Relaxed structures: SnSe on PtSeS

In the stack, the two sheets are strained by up to about 3% to share a cell.

The stack (Pt20S20Se44Sn24), relaxed in r2SCAN+rVV10:
108
Lattice="12.5074 0 0 0 17.9879 0 0 0 22.626" pbc="T T F"
Se 2.068 -0.002 6.967
Se 5.208 1.802 6.999
Se 11.461 1.807 7
Se 2.078 3.599 6.995
Se 8.337 3.584 7.004
Se 5.218 5.388 6.998
Se 11.462 5.398 6.996
Se 2.091 7.194 7.011
Se 8.323 7.187 6.987
Se 5.225 8.991 6.989
Se 11.459 8.99 6.988
Se 2.092 10.8 7.012
Se 8.325 10.803 6.991
Se 5.213 12.593 7.003
Se 11.461 12.583 6.999
Se 2.077 14.382 6.988
Se 8.341 14.396 7.007
Se 5.206 16.189 6.996
Se 11.46 16.183 6.999
Se 8.35 17.983 7.007
Pt 12.504 -0.001 8.346
Pt 3.118 1.796 8.341
Pt 9.371 8.992 8.336
Pt 3.113 16.191 8.336
Pt 6.26 -0.001 8.352
Pt 9.384 1.795 8.369
Pt 6.256 3.59 8.363
Pt 12.503 3.6 8.359
Pt 3.135 5.392 8.361
Pt 9.378 5.393 8.35
Pt 6.251 7.189 8.358
Pt 12.502 7.195 8.352
Pt 3.141 8.994 8.36
Pt 6.254 10.796 8.359
Pt 12.506 10.788 8.353
Pt 3.129 12.595 8.365
Pt 9.378 12.591 8.358
Pt -0.001 14.385 8.354
Pt 6.259 14.396 8.361
Pt 9.384 16.188 8.37
S 4.161 -0.001 9.557
S 10.432 -0.001 9.601
S 1.035 1.791 9.575
S 7.306 1.786 9.587
S 4.17 3.58 9.587
S 10.423 3.61 9.593
S 1.046 5.398 9.58
S 7.299 5.391 9.585
S 4.181 7.188 9.596
S 10.411 7.203 9.565
S 1.056 8.993 9.576
S 7.293 8.992 9.58
S 4.181 10.793 9.595
S 10.414 10.776 9.568
S 1.044 12.591 9.587
S 7.3 12.597 9.593
S 4.169 14.411 9.577
S 10.425 14.377 9.593
S 1.035 16.193 9.575
S 7.306 16.194 9.588
Sn 0.317 0.36 12.679
Sn 8.635 0.362 12.672
Sn 0.302 4.839 12.714
Sn 8.645 4.844 12.696
Sn 4.489 4.88 12.706
Sn 0.283 9.352 12.738
Sn 4.481 9.353 12.666
Sn 8.667 9.354 12.706
Sn 4.487 13.813 12.731
Sn 0.301 13.863 12.704
Sn 8.654 13.864 12.683
Sn 4.488 0.351 12.778
Se 10.726 2.217 12.932
Se 2.411 2.254 12.93
Se 2.364 6.748 12.91
Se 6.588 6.759 12.934
Se 2.383 11.224 12.907
Se 6.569 11.216 12.929
Se 2.432 15.722 12.926
Se 10.724 15.763 12.938
Se 6.556 2.274 12.957
Se 10.735 6.725 12.976
Se 10.732 11.284 12.981
Se 6.536 15.723 12.953
Se 0.309 4.469 15.415
Se 4.478 4.49 15.397
Se 8.651 4.473 15.389
Se 0.306 8.977 15.431
Se 4.473 8.972 15.371
Se 8.657 8.975 15.397
Se 0.318 13.481 15.392
Se 4.479 13.457 15.443
Se 8.642 13.475 15.37
Se 0.32 17.966 15.375
Se 8.636 17.965 15.362
Se 4.483 17.97 15.475
Sn 2.399 2.601 15.617
Sn 6.564 2.604 15.636
Sn 10.734 2.595 15.623
Sn 2.389 7.099 15.606
Sn 6.57 7.104 15.619
Sn 2.391 11.588 15.607
Sn 6.568 11.591 15.62
Sn 10.736 11.603 15.648
Sn 2.402 16.084 15.617
Sn 6.562 16.084 15.638
Sn 10.734 16.102 15.618
Sn 10.735 7.09 15.652
